Relaxed structures from a DFT study of the aqueous equilibrium [V(H2O)6]³⁺ + NH3 ⇌ [V(NH3)(H2O)5]³⁺ + H2O

They can include metastable forms and fragments. Learned potentials proposed many of the starting structures.

A dissolved species (13 H, 1 N, 5 O and 1 V atoms, charge +3, triplet), relaxed in B3LYP-D4 in a continuum of water:
20
pbc="F F F"
V 0.03 -0.059 -0.076
N -2.001 0.384 0.214
H -2.241 1.329 -0.103
H -2.606 -0.264 -0.303
H -2.28 0.32 1.199
O 2.022 -0.497 -0.395
O 0.449 1.887 0.258
O -0.126 0.319 -2.041
O 0.196 -0.448 1.903
O -0.371 -2.001 -0.396
H 0.944 -0.966 2.248
H 1.283 2.283 -0.05
H -0.5 1.149 -2.388
H -0.861 -2.548 0.244
H 2.493 -1.072 0.233
H -0.037 0.216 2.575
H 2.637 0.214 -0.645
H 0.189 2.339 1.079
H 0.248 -2.578 -0.876
H 0.532 -0.008 -2.68

A dissolved species (15 H, 1 N, 6 O and 1 V atoms, charge +3, triplet), relaxed in B3LYP-D4 in a continuum of water:
23
pbc="F F F"
V 0.006 -0.094 0.037
N -0.128 1.914 -0.655
H -1.078 2.15 -0.957
H 0.131 2.586 0.074
H 0.492 2.082 -1.453
O -1.551 -1.471 0.119
O 2.008 0.634 0.267
O -0.645 -0.317 -1.995
O 0.579 -0.73 1.932
O 1.209 -1.599 -0.748
O -1.425 0.786 1.367
H -1.516 -2.236 -0.479
H -1.834 -1.799 0.989
H 2.499 0.87 -0.538
H 2.163 1.355 0.901
H -0.029 -0.052 -2.7
H -1.512 0.046 -2.243
H -0.086 -1.157 2.498
H 1.403 -1.237 2.024
H 1.939 -1.944 -0.205
H 0.783 -2.362 -1.173
H -2.278 1.066 0.993
H -1.132 1.512 1.944

A dissolved species (13 H, 1 N, 5 O and 1 V atoms, charge +3, triplet), relaxed in B3LYP-D4 in a continuum of water:
20
pbc="F F F"
V -0.089 0.003 -0.036
N 1.065 1.73 0.261
H 1.195 1.945 1.255
H 0.624 2.553 -0.164
H 2.001 1.653 -0.153
O -1.658 0.849 0.894
O -1.27 -1.667 -0.334
O 1.48 -0.862 -0.969
O -0.742 0.68 -1.809
O 0.559 -0.693 1.744
H -1.588 1.235 1.785
H -2.561 0.504 0.785
H -1.036 -2.3 -1.034
H -1.556 -2.189 0.436
H 1.36 -1.64 -1.542
H 2.359 -0.929 -0.556
H -1.562 0.351 -2.216
H -0.141 0.967 -2.519
H 0.059 -1.372 2.23
H 1.504 -0.817 1.942

A dissolved species (15 H, 1 N, 6 O and 1 V atoms, charge +3, triplet), relaxed in B3LYP-D4 in a continuum of water:
23
pbc="F F F"
V 0.018 0.002 0.023
N -1.843 0.985 -0.306
H -1.953 1.787 0.32
H -2.637 0.359 -0.142
H -1.931 1.336 -1.265
O 1.451 -0.19 -1.47
O 0.533 -1.955 0.576
O 0.581 2.013 -0.49
O -1.043 -1.222 -1.374
O 1.477 0.574 1.399
O -1.045 -0.184 1.858
H 2.319 0.224 -1.323
H 1.616 -1.062 -1.867
H 1.216 -2.418 0.061
H 0.715 -2.144 1.512
H 0.296 2.736 0.096
H 0.404 2.313 -1.398
H -1.238 -0.853 -2.253
H -0.65 -2.096 -1.538
H 2.231 1.084 1.06
H 1.834 -0.088 2.016
H -0.53 -0.428 2.646
H -1.821 -0.772 1.86

A dissolved species with 12 outer waters (37 H, 1 N, 17 O and 1 V atoms, charge +3, triplet), relaxed in B3LYP-D4 in a continuum of water:
56
pbc="F F F"
V -0.629 -1.117 -0.55
N -2.741 -1.024 -0.733
H -3.199 -0.971 0.182
H -3.035 -0.195 -1.257
H -3.133 -1.841 -1.215
O 1.442 -1.295 -0.303
O -0.724 0.73 0.257
O -0.379 -0.265 -2.309
O -0.871 -1.873 1.346
O -0.608 -2.963 -1.331
H -0.013 -2.105 1.786
H 0.055 1.359 0.161
H -0.766 0.645 -2.508
H -1.431 -3.369 -1.73
H 1.711 -1.47 0.636
H -1.289 -1.22 1.97
H 2.03 -0.566 -0.649
H -1.059 0.769 1.195
H 0.199 -3.231 -1.841
H 0.475 -0.384 -2.833
O -1.406 2.093 -2.78
H -0.867 2.85 -2.449
H -1.544 2.271 -3.723
O 1.897 -0.597 -3.565
H 2.425 -0.113 -2.892
H 2.034 -1.543 -3.349
O 1.859 -3.166 -2.361
H 2.072 -2.7 -1.526
H 2.422 -3.954 -2.385
O 2.04 2.849 2.563
H 1.629 3.618 2.991
H 2.995 2.988 2.671
O 1.114 0.494 3.699
H 1.322 0.508 4.646
H 1.487 1.331 3.333
O 0.105 4.194 -1.74
H 0.697 4.629 -2.374
H -0.443 4.91 -1.378
O -3.58 1.358 4.146
H -3.576 2.328 4.183
H -3.635 1.081 5.075
O 2.923 0.679 -1.311
H 2.421 1.419 -0.88
H 3.843 0.762 -1.018
O 1.285 2.385 -0.049
H 0.933 3.155 -0.552
H 1.569 2.694 0.842
O -1.469 0.306 2.762
H -0.628 0.429 3.262
H -2.204 0.695 3.296
O -2.932 -3.809 -2.252
H -3.012 -3.861 -3.218
H -3.23 -4.674 -1.928
O 1.638 -1.808 2.321
H 1.556 -0.994 2.881
H 2.228 -2.418 2.789
